Relaxed structures from a DFT study of C on Si's site near the interface of SiO2 on 4H-SiC(1-100)

They can include metastable forms and reference structures, such as a clean host or a free molecule. Learned potentials proposed many of the starting structures, and made any amorphous part.

A periodic cell (C81H4O69Si111, charge -2), relaxed in r2SCAN:
265
Lattice="12.3112 0 0 0 10.0772 0 -0.1149 0.7693 25.09" pbc="T T T"
Si 7.635 5.172 0.196
Si 4.54 5.284 0.183
C 7.772 7.077 0.209
C 1.503 7.191 0.243
C 4.617 7.199 0.159
H 3.046 10.039 0.179
Si 1.493 5.3 0.324
Si 10.766 5.151 0.359
C 10.756 7.043 0.375
Si 6.107 2.699 1.146
Si 3.039 2.79 1.134
C 9.167 4.548 1.126
C 6.086 4.583 1.055
Si 3.068 7.771 1.143
Si 6.174 7.779 1.066
Si -0.002 2.658 1.168
Si 9.197 2.704 1.231
C 0.006 4.544 1.181
C 3.047 4.685 1.19
Si 9.227 7.765 1.204
Si 12.294 7.768 1.194
C 3.055 9.639 1.202
C 12.248 9.646 1.197
C 6.178 9.663 1.163
C 9.204 9.661 1.181
Si 4.603 0.212 2.035
C 1.541 2.096 2.038
C 4.563 2.111 2.009
Si 1.513 0.202 2.056
Si 7.676 0.198 2.098
Si 10.736 0.194 2.104
C 7.645 2.094 2.067
C 10.755 2.088 2.071
Si 6.12 5.225 2.89
Si 9.194 5.22 2.923
C -0.01 7.11 2.946
C 3.066 7.147 2.922
C 6.159 7.125 2.855
C 9.221 7.117 2.946
Si -0.01 5.208 2.964
Si 3.06 5.258 2.963
Si 1.527 2.716 3.835
Si 4.581 2.722 3.815
Si 7.66 2.716 3.838
Si 10.753 2.711 3.841
C 4.595 4.612 3.814
C 7.658 4.603 3.797
C 10.743 4.598 3.81
Si 7.677 7.745 3.818
Si 10.761 7.739 3.845
Si 1.527 7.754 3.841
Si 4.613 7.761 3.799
C 1.512 9.643 3.827
C 7.678 9.634 3.845
C 4.605 9.651 3.807
C 1.53 4.605 3.857
C 10.747 9.628 3.853
Si -0.021 0.191 4.735
Si 3.059 0.195 4.719
Si 6.133 0.202 4.719
Si 9.213 0.19 4.741
C -0.02 2.088 4.71
C 3.056 2.092 4.713
C 6.12 2.094 4.695
C 9.21 2.087 4.712
Si 4.605 5.234 5.615
Si 7.665 5.233 5.597
Si 10.751 5.23 5.6
C 1.525 7.128 5.615
C 4.606 7.134 5.574
C 7.68 7.129 5.579
C 10.759 7.121 5.604
Si 1.53 5.232 5.654
Si -0.028 2.712 6.497
Si 3.054 2.722 6.504
Si 6.129 2.73 6.479
Si 9.213 2.715 6.498
C 3.078 4.609 6.543
C 6.135 4.61 6.468
C 9.221 4.603 6.463
C 12.278 4.601 6.495
Si -0.022 7.745 6.516
Si 3.071 7.746 6.507
Si 9.217 7.747 6.495
Si 6.146 7.759 6.474
C -0.025 9.634 6.498
C 3.058 9.64 6.487
C 6.135 9.648 6.476
C 9.22 9.636 6.498
C 7.669 2.081 7.342
C 1.499 2.079 7.36
C 4.596 2.112 7.357
C 10.753 2.092 7.393
Si 1.512 10.264 7.391
Si 4.598 10.282 7.378
Si 7.676 10.274 7.374
Si 10.754 10.271 7.404
C 6.171 7.138 8.217
Si 9.221 5.223 8.259
Si 12.268 5.221 8.297
Si 6.145 5.254 8.293
C -0.034 7.117 8.285
C 3.072 7.123 8.283
C 9.22 7.122 8.257
Si 3.087 5.23 8.388
C 7.692 4.568 9.034
Si 1.489 2.695 9.145
Si 7.664 2.713 9.119
Si 4.589 2.761 9.142
Si 4.656 7.723 9.14
C 4.604 9.609 9.122
C 7.686 9.647 9.137
Si 10.749 2.72 9.198
C 1.476 4.578 9.152
C 10.73 4.606 9.203
Si 1.517 7.726 9.174
Si 10.733 7.745 9.187
Si 7.685 7.762 9.152
C 1.5 9.617 9.158
C 10.754 9.637 9.172
C 4.679 4.67 9.289
C 3.044 2.026 9.919
C 6.106 2.071 9.952
C 9.191 2.083 10.017
Si 3.066 10.206 10.019
Si 6.127 10.274 9.994
C -0.024 2.09 10.111
Si -0.024 10.264 10.09
Si 9.216 10.285 10.051
C 5.35 5.468 10.569
Si 7.471 5.273 10.738
C 4.783 6.931 10.865
C 1.507 7.076 10.927
C 7.708 7.159 10.926
Si 1.446 5.171 10.952
Si 10.653 5.251 11.025
C 10.706 7.148 10.985
Si 2.974 2.711 11.617
Si 5.979 2.716 11.695
C 9.023 4.6 11.703
Si 3.17 7.518 11.733
Si 9.158 2.731 11.783
C 2.833 4.473 11.796
C 6.086 4.571 11.759
Si -0.029 7.733 11.8
Si 6.197 7.796 11.796
C 3.094 9.456 11.767
C 6.13 9.67 11.751
C 9.208 9.707 11.839
Si -0.036 2.737 11.947
C 12.175 4.636 11.943
Si 9.178 7.824 11.867
C -0.037 9.595 11.873
C 4.465 2.041 12.573
C 7.536 2.161 12.601
Si 4.569 10.24 12.63
C 1.569 1.942 12.66
C 10.686 2.088 12.71
Si 1.573 10.136 12.664
Si 7.622 10.366 12.661
Si 10.748 10.295 12.783
O 8.591 5.013 13.067
O 3.294 6.842 13.228
O 12.215 7.096 13.313
Si 7.031 4.531 13.402
Si 2.947 5.238 13.39
O 6.398 7.513 13.441
O 8.993 7.594 13.515
Si 0.066 5.493 13.613
H 10.636 2.481 13.735
O 7.24 2.924 13.836
O 2.083 2.392 13.972
H 4.62 9.775 14.035
Si 3.718 2.72 14.097
O 1.532 5.25 14.232
O 1.72 9.601 14.196
O 7.605 9.749 14.184
O 3.944 4.334 14.344
Si 7.658 8.116 14.307
O 10.827 9.832 14.372
O 11.355 5.114 14.826
O 6.566 5.179 14.789
O 4.174 2.024 15.475
Si 1.756 8.938 15.649
O 2.783 7.679 15.77
O 7.636 7.833 15.911
Si 11.185 9.399 15.888
O 0.225 8.496 15.99
Si 6.115 5.128 16.319
Si 11.357 4.689 16.372
O 11.037 3.099 16.463
O 5.092 6.374 16.525
O 9.951 8.671 16.62
O 2.283 10.058 16.724
O 11.511 0.602 16.818
Si 3.986 7.483 16.842
Si 4.216 2.807 16.878
O 5.516 3.742 16.916
O 2.991 3.841 17.122
O 0.477 4.917 17.145
O 4.625 8.986 17.101
O 7.476 5.208 17.154
O 10.177 5.454 17.16
Si 8.486 8.345 17.216
Si 11.714 2.027 17.463
O 0.955 2.406 17.72
Si 3.589 10.129 17.689
Si 1.558 3.911 17.832
O 4.191 1.544 17.915
Si 8.791 5.519 17.983
O 7.769 9.634 17.964
O 3.25 7.079 18.243
O 8.62 7.125 18.321
O 11.047 2.152 18.931
O 8.846 4.366 19.152
O 3.179 9.592 19.174
O 1.816 4.32 19.38
Si 8.018 10.199 19.492
Si 3.334 8.02 19.555
O 9.594 9.795 19.619
O 7.885 1.782 19.788
O 4.816 7.788 20.157
Si 8.55 3.25 20.315
O 11.701 8.166 20.355
Si 11.283 2.171 20.529
O 2.094 7.621 20.49
O 7.021 9.314 20.48
Si 10.676 9.383 20.743
Si 1.212 4.342 20.873
O 11.537 0.651 21.048
O 0.198 3.091 21.032
O 9.903 2.799 21.092
O 0.399 5.744 21.063
Si 0.619 7.352 21.079
Si 6.112 8.069 21.072
O 6.932 6.673 21.241
O 7.781 4.176 21.45
O 2.442 4.151 21.949
O 9.679 8.982 21.944
Si 7.803 5.649 22.166
O 9.244 6.432 22.344
O 5.498 8.342 22.537
O 0.623 7.905 22.584
Si 9.381 7.897 23.071
O 2.944 8.972 23.117
Si 2.749 4.517 23.498
Si 4.482 8.932 23.624
O 7.318 5.478 23.715
Si 1.414 8.797 23.656
O 0.776 10.312 23.687
O 4.976 10.499 23.738
O 4.101 5.428 23.755
O 7.655 0.906 23.862
O 10.504 0.879 23.893
O 1.466 5.435 23.907
O 8.003 8.245 23.901
H 10.714 5.507 24.037
O 10.659 8.131 24.044
Si 11.993 1.045 24.574
Si 6.179 1.123 24.565
Si 9.079 1.212 24.609
O 2.865 3.27 24.57
O 5.966 2.733 24.749
O -0.08 2.664 24.77
O 9.089 2.835 24.814

A periodic cell (C81H4O69Si111, charge +2), relaxed in HSE06:
265
Lattice="12.3112 0 0 0 10.0772 0 -0.1149 0.7693 25.09" pbc="T T T"
Si 7.606 5.167 0.188
Si 4.512 5.284 0.19
C 7.747 7.073 0.201
C 1.47 7.182 0.25
C 4.591 7.195 0.162
H 3.021 10.03 0.184
Si 1.462 5.292 0.326
Si 10.722 5.145 0.373
C 10.72 7.036 0.388
Si 3.01 2.788 1.137
C 6.058 4.581 1.069
Si 3.039 7.764 1.129
Si 6.147 7.774 1.056
Si 12.273 2.649 1.166
Si 6.076 2.695 1.153
Si 9.159 2.699 1.243
C 9.123 4.543 1.154
C 12.279 4.535 1.189
C 3.018 4.681 1.204
Si 9.187 7.758 1.21
Si 12.259 7.76 1.189
C 3.024 9.633 1.209
C 12.211 9.638 1.208
C 6.147 9.657 1.176
C 9.166 9.654 1.199
Si 1.476 0.196 2.039
Si 4.574 0.206 2.026
C 1.508 2.089 2.039
C 4.532 2.105 2.024
Si 7.64 0.192 2.101
Si 10.697 0.187 2.099
C 7.609 2.089 2.091
C 10.719 2.081 2.083
Si 6.086 5.222 2.883
Si 9.144 5.215 2.928
Si 12.254 5.202 2.95
C 3.031 7.143 2.929
C 6.122 7.12 2.866
Si 3.024 5.257 2.957
C 9.168 7.11 2.97
C 12.253 7.102 2.952
Si 1.486 2.708 3.809
Si 4.548 2.715 3.803
Si 7.624 2.71 3.841
Si 10.711 2.705 3.832
C 1.486 4.597 3.847
C 4.565 4.606 3.828
C 7.608 4.6 3.836
C 10.694 4.592 3.824
Si 7.624 7.739 3.828
Si 10.712 7.734 3.832
Si 1.482 7.751 3.81
Si 4.581 7.758 3.783
C 1.472 9.638 3.823
C 4.572 9.645 3.816
C 7.638 9.626 3.865
C 10.703 9.622 3.861
Si 3.019 0.189 4.683
Si 6.097 0.191 4.713
Si 9.173 0.183 4.735
Si 12.249 0.187 4.706
C 3.018 2.084 4.701
C 6.085 2.088 4.715
C 9.171 2.081 4.729
C 12.253 2.082 4.705
Si 1.466 5.233 5.601
Si 4.562 5.236 5.593
Si 7.616 5.233 5.613
Si 10.694 5.227 5.586
C 1.469 7.125 5.596
C 4.566 7.129 5.589
C 7.611 7.122 5.633
C 10.697 7.116 5.611
Si 3.014 7.751 6.446
Si 3.004 2.707 6.454
Si 6.099 2.716 6.469
Si 9.177 2.703 6.491
Si 12.238 2.706 6.46
C 3.024 4.595 6.495
C 6.075 4.608 6.538
C 9.165 4.593 6.499
C 12.228 4.596 6.483
Si 9.165 7.746 6.493
Si 12.234 7.746 6.473
Si 6.074 7.752 6.516
C 3.013 9.64 6.47
C 6.097 9.637 6.499
C 9.175 9.633 6.515
C 12.242 9.631 6.485
C 1.459 2.08 7.337
C 4.556 2.101 7.33
Si 1.465 10.265 7.341
Si 4.553 10.27 7.334
C 7.631 2.081 7.372
C 10.721 2.087 7.392
Si 7.638 10.263 7.377
Si 10.719 10.265 7.383
Si 2.961 5.231 8.239
Si 12.207 5.228 8.242
C 2.983 7.114 8.223
Si 6.089 5.249 8.309
Si 9.182 5.228 8.26
C 9.158 7.118 8.28
C 12.213 7.116 8.258
C 6.051 7.131 8.367
Si 1.434 2.696 9.085
Si 4.551 2.66 9.078
Si 7.642 2.684 9.132
C 1.437 4.583 9.105
Si 1.441 7.747 9.091
C 1.461 9.632 9.125
C 4.547 9.649 9.101
Si 10.727 2.706 9.167
C 7.632 4.582 9.153
C 10.701 4.6 9.209
Si 10.694 7.747 9.168
Si 4.447 7.78 9.184
Si 7.642 7.756 9.18
C 7.648 9.632 9.165
C 10.729 9.633 9.168
C 4.533 4.638 9.294
C 3.003 2.058 9.867
C 6.074 2.063 9.987
C 9.18 2.064 10.015
Si 6.085 10.207 10.011
Si 3.012 10.258 9.953
Si 9.2 10.261 10.042
C -0.039 2.099 10.093
Si 12.259 10.273 10.064
C 4.36 5.004 10.699
Si 1.464 5.239 10.831
Si 7.797 5.266 10.845
C 1.507 7.119 10.873
Si 10.764 5.249 11.002
C 7.761 7.119 10.963
C 10.735 7.141 10.974
Si 3.159 7.772 11.449
C 3.184 4.641 11.506
C 5.505 5.566 11.536
Si 3.048 2.664 11.55
Si 6.056 2.646 11.74
C 3.057 9.604 11.713
Si 9.228 2.625 11.781
C 9.189 4.512 11.832
Si -0.016 7.778 11.786
C 6.075 9.495 11.771
C 9.232 9.685 11.836
Si -0.008 2.751 11.901
C 0.012 4.646 11.907
Si 9.246 7.824 11.89
C -0.013 9.638 11.862
C 6.312 4.55 12.039
Si 6.259 7.522 11.967
C 1.635 2.099 12.625
C 4.502 2.073 12.567
C 7.603 2.061 12.616
Si 4.56 10.228 12.636
C 10.754 2.078 12.712
Si 1.575 10.237 12.66
Si 7.635 10.236 12.66
O 3.697 6.972 12.817
Si 10.781 10.286 12.803
O 8.904 4.854 13.214
Si 3.216 5.442 13.219
O 12.23 7.125 13.279
O 9.075 7.548 13.514
Si 0.206 5.552 13.573
O 6.53 7.374 13.574
H 10.684 2.477 13.733
Si 7.397 4.38 13.672
O 2.129 2.639 13.885
O 7.382 2.751 13.877
O 1.785 5.488 13.917
H 4.551 9.811 14.049
Si 3.775 2.835 14.088
O 4.122 4.457 14.133
O 1.783 9.746 14.177
O 7.635 9.674 14.184
Si 7.789 8.062 14.402
O 10.861 9.818 14.361
O 11.638 5.061 14.814
O 6.828 5.041 14.971
O 4.227 2.179 15.45
O 2.908 7.757 15.627
Si 1.846 9.001 15.618
O 0.326 8.509 15.898
Si 11.287 9.42 15.891
O 7.808 7.797 15.977
O 11.129 3.093 16.448
Si 11.436 4.677 16.383
O 5.141 6.409 16.402
Si 6.188 5.175 16.465
O 10.069 8.717 16.641
O 11.676 0.634 16.743
O 2.368 10.091 16.696
Si 4.056 7.538 16.783
Si 4.248 2.867 16.923
O 5.551 3.791 16.983
O 10.151 5.418 17.003
O 4.698 9.029 17.046
O 3.017 3.897 17.092
O 0.513 4.95 17.195
Si 8.639 8.359 17.304
O 7.446 5.345 17.4
Si 11.802 2.031 17.473
O 1.03 2.443 17.731
Si 3.661 10.143 17.687
O 4.24 1.568 17.88
Si 1.61 3.947 17.876
Si 8.898 5.533 18.038
O 7.842 9.618 17.982
O 3.289 7.131 18.15
O 8.855 7.141 18.376
O 11.109 2.095 18.916
O 8.999 4.346 19.146
O 3.245 9.596 19.147
O 1.904 4.341 19.403
Si 3.361 8.015 19.519
Si 8.044 10.208 19.524
O 9.614 9.798 19.653
O 7.919 1.793 19.781
O 4.834 7.758 20.118
Si 8.609 3.247 20.316
O 11.711 8.158 20.348
O 2.096 7.627 20.414
Si 11.329 2.145 20.525
O 7.018 9.317 20.468
Si 10.7 9.373 20.767
Si 1.247 4.34 20.882
O 0.24 3.084 20.986
O 0.434 5.739 21.043
O 9.952 2.774 21.084
Si 0.638 7.348 21.052
Si 6.108 8.07 21.063
O 11.574 10.712 21.061
O 6.933 6.683 21.256
O 7.827 4.196 21.413
O 2.452 4.138 21.971
O 9.703 8.975 21.967
Si 7.805 5.65 22.166
O 9.236 6.433 22.371
O 5.46 8.358 22.511
O 0.644 7.89 22.562
Si 9.372 7.896 23.084
O 2.919 8.985 23.141
Si 2.739 4.504 23.515
Si 4.46 8.936 23.613
O 7.309 5.46 23.717
Si 1.389 8.793 23.65
O 0.736 10.296 23.704
O 4.082 5.418 23.781
O 4.952 10.496 23.757
O 7.624 0.904 23.88
O 10.465 0.872 23.916
O 1.448 5.41 23.928
O 7.995 8.245 23.925
H 10.651 5.491 24.055
O 10.638 8.115 24.078
Si 11.956 1.035 24.576
Si 6.151 1.123 24.568
Si 9.043 1.211 24.619
O 2.85 3.261 24.591
O 5.938 2.729 24.771
O 12.195 2.651 24.785
O 9.05 2.83 24.838

A periodic cell (C81H4O69Si111, charge +2), relaxed in HSE06:
265
Lattice="12.3112 0 0 0 10.0772 0 -0.1149 0.7693 25.09" pbc="T T T"
Si 7.639 5.161 0.195
Si 4.544 5.272 0.183
C 7.781 7.065 0.21
C 4.625 7.184 0.165
H 3.052 10.019 0.188
Si 1.499 5.286 0.327
C 1.508 7.175 0.252
Si 10.769 5.137 0.37
C 10.76 7.029 0.381
Si 6.113 2.684 1.149
Si 3.044 2.778 1.13
C 9.168 4.533 1.143
C 6.091 4.569 1.066
Si 3.075 7.753 1.135
Si 6.182 7.763 1.059
Si 0.004 2.641 1.173
Si 9.202 2.688 1.238
C 0.013 4.527 1.195
C 3.053 4.67 1.201
Si 9.231 7.749 1.208
Si 12.3 7.751 1.192
C 3.061 9.621 1.212
C 6.184 9.646 1.175
C 9.209 9.644 1.197
C 12.253 9.63 1.212
Si 1.517 0.186 2.05
Si 4.61 0.195 2.027
C 1.549 2.079 2.047
C 4.567 2.094 2.018
Si 7.681 0.181 2.096
Si 10.74 0.178 2.102
C 7.649 2.077 2.08
C 10.761 2.071 2.083
Si 6.126 5.208 2.879
Si 9.197 5.203 2.92
C 3.07 7.129 2.931
C 6.163 7.107 2.865
Si -0.005 5.192 2.96
Si 3.065 5.243 2.957
C -0.007 7.092 2.957
C 9.223 7.098 2.962
Si 1.532 2.696 3.823
Si 4.586 2.7 3.801
Si 7.667 2.696 3.83
Si 10.759 2.695 3.833
C 4.602 4.591 3.823
C 7.658 4.584 3.812
C 10.748 4.581 3.821
Si 1.53 7.738 3.826
Si 4.619 7.743 3.782
Si 7.677 7.726 3.811
Si 10.763 7.724 3.837
C 1.516 9.625 3.834
C 4.608 9.631 3.815
C 1.54 4.587 3.87
C 7.681 9.613 3.857
C 10.751 9.611 3.862
Si -0.018 0.176 4.719
Si 3.062 0.173 4.699
Si 6.136 0.176 4.704
Si 9.217 0.172 4.728
C -0.013 2.073 4.717
C 3.062 2.071 4.717
C 6.125 2.07 4.698
C 9.216 2.068 4.717
Si 1.527 5.219 5.637
Si 4.609 5.219 5.588
Si 7.677 5.217 5.581
Si 10.758 5.217 5.585
C 1.524 7.109 5.622
C 4.607 7.112 5.582
C 7.675 7.107 5.598
C 10.758 7.106 5.616
Si -0.023 2.698 6.477
Si 3.058 2.686 6.479
Si 6.138 2.687 6.452
Si 9.225 2.695 6.475
C -0.025 4.588 6.508
C 6.13 4.576 6.48
C 9.227 4.584 6.468
Si -0.024 7.737 6.497
Si 3.069 7.729 6.478
Si 6.14 7.736 6.465
Si 9.216 7.735 6.482
C -0.022 9.623 6.5
C 3.054 9.617 6.49
C 6.137 9.619 6.485
C 9.222 9.621 6.504
C 3.1 4.579 6.553
C 4.604 2.065 7.343
C 7.677 2.063 7.34
C 1.506 2.073 7.362
C 10.761 2.081 7.393
Si 4.596 10.231 7.355
Si 7.68 10.248 7.355
Si 1.51 10.255 7.367
Si 10.758 10.259 7.384
Si 6.187 5.228 8.22
Si 9.25 5.221 8.226
C 6.142 7.104 8.25
Si -0.035 5.227 8.273
Si 3.05 5.227 8.319
C 3.058 7.094 8.286
C 9.21 7.11 8.268
C 12.272 7.115 8.293
C 7.717 4.575 9.049
Si 4.617 2.642 9.094
Si 1.491 2.687 9.119
Si 7.677 2.683 9.087
Si 4.609 7.681 9.148
Si 7.673 7.744 9.133
C 4.587 9.571 9.133
C 7.684 9.614 9.135
Si 10.764 2.709 9.165
C 1.51 4.582 9.168
C 10.744 4.602 9.204
Si 10.723 7.749 9.175
Si 1.497 7.751 9.152
C 1.499 9.632 9.153
C 10.757 9.635 9.172
C 4.799 4.551 9.369
C 3.061 2.045 9.91
C 6.138 1.997 9.947
C 9.197 2.073 9.997
Si 3.055 10.221 10.001
Si 6.127 10.207 9.976
Si 9.214 10.264 10.024
C -0.012 2.099 10.103
Si -0.029 10.272 10.078
Si 7.513 5.279 10.732
Si 1.459 5.279 10.906
C 4.565 6.95 10.943
C 7.626 7.137 10.934
C 1.467 7.155 10.934
C 5.642 4.587 10.952
Si 10.675 5.271 10.986
C 4.421 5.379 11.019
C 10.667 7.159 10.994
Si 5.933 2.73 11.621
Si 3.043 2.768 11.575
C 3.138 4.727 11.636
Si 9.168 2.681 11.738
C 8.985 4.556 11.74
C 6.077 9.629 11.744
Si 3.051 7.718 11.768
Si 6.112 7.742 11.849
Si 12.237 7.781 11.818
C 3.056 9.585 11.78
C 9.186 9.707 11.822
Si -0.036 2.772 11.9
C 12.23 4.662 11.912
Si 9.132 7.827 11.866
C -0.043 9.65 11.886
C 1.614 2.123 12.628
C 4.484 2.123 12.583
C 7.524 2.175 12.575
Si 4.56 10.293 12.643
Si 7.587 10.314 12.607
C 10.688 2.119 12.688
Si 1.555 10.263 12.678
Si 10.73 10.313 12.777
O 8.713 4.917 13.169
O 3.257 7.004 13.242
O 12.205 7.102 13.31
Si 3.021 5.409 13.408
O 6.357 7.452 13.477
O 8.924 7.563 13.493
Si 0.071 5.509 13.603
H 10.653 2.492 13.72
O 2.115 2.589 13.913
O 7.444 2.659 13.983
Si 3.75 2.834 14.114
O 1.581 5.242 14.099
O 7.555 9.74 14.135
H 4.611 9.871 14.055
Si 7.73 4.2 14.162
O 4.054 4.462 14.238
O 1.735 9.781 14.21
Si 7.621 8.114 14.337
O 10.79 9.88 14.347
O 11.391 5.059 14.794
O 6.868 5.003 15.149
O 4.2 2.17 15.482
Si 1.747 9.037 15.65
O 2.769 7.771 15.733
O 7.649 7.842 15.928
O 0.222 8.551 15.899
Si 11.179 9.444 15.869
Si 11.269 4.673 16.371
O 5.052 6.44 16.389
O 10.968 3.086 16.453
Si 6.056 5.206 16.605
O 9.949 8.696 16.551
O 2.253 10.119 16.748
O 11.511 0.632 16.787
Si 3.966 7.567 16.82
Si 4.116 2.876 16.942
O 9.938 5.385 16.947
O 5.414 3.816 17.057
O 2.878 3.905 17.053
O 4.599 9.064 17.066
O 0.345 4.957 17.181
Si 8.529 8.382 17.243
Si 11.671 2.04 17.482
O 7.266 5.387 17.593
O 0.903 2.458 17.69
Si 3.554 10.163 17.726
Si 1.473 3.963 17.848
O 4.101 1.599 17.926
O 7.797 9.657 17.964
Si 8.784 5.565 18.089
O 3.282 7.112 18.21
O 8.776 7.184 18.339
O 11.028 2.14 18.944
O 8.968 4.378 19.18
O 3.178 9.591 19.186
O 1.795 4.351 19.371
Si 8.031 10.217 19.515
Si 3.344 8.015 19.566
O 9.596 9.79 19.639
O 7.911 1.804 19.781
O 4.828 7.786 20.142
Si 8.583 3.255 20.342
O 11.705 8.163 20.358
Si 11.291 2.159 20.549
O 2.09 7.598 20.458
O 7.014 9.327 20.464
Si 10.682 9.374 20.761
Si 1.211 4.346 20.886
O 0.211 3.084 21.009
O 9.92 2.789 21.124
O 0.397 5.742 21.069
Si 0.621 7.347 21.079
Si 6.117 8.078 21.072
O 11.546 10.719 21.051
O 6.947 6.69 21.244
O 7.792 4.197 21.431
O 2.443 4.15 21.95
O 9.692 8.972 21.963
Si 7.804 5.657 22.173
O 9.245 6.427 22.368
O 5.495 8.351 22.529
O 0.642 7.9 22.582
Si 9.387 7.889 23.087
O 2.95 8.968 23.136
Si 2.755 4.503 23.5
Si 4.487 8.93 23.624
O 7.317 5.47 23.722
Si 1.421 8.79 23.658
O 0.78 10.298 23.707
O 4.103 5.412 23.769
O 4.981 10.49 23.76
O 7.662 0.894 23.881
O 10.509 0.864 23.916
O 1.472 5.413 23.923
O 8.016 8.236 23.931
H 10.71 5.484 24.052
O 10.66 8.108 24.069
Si 11.997 1.031 24.582
Si 6.187 1.112 24.569
Si 9.084 1.201 24.618
O 2.871 3.259 24.579
O -0.075 2.646 24.789
O 5.973 2.718 24.766
O 9.094 2.82 24.832
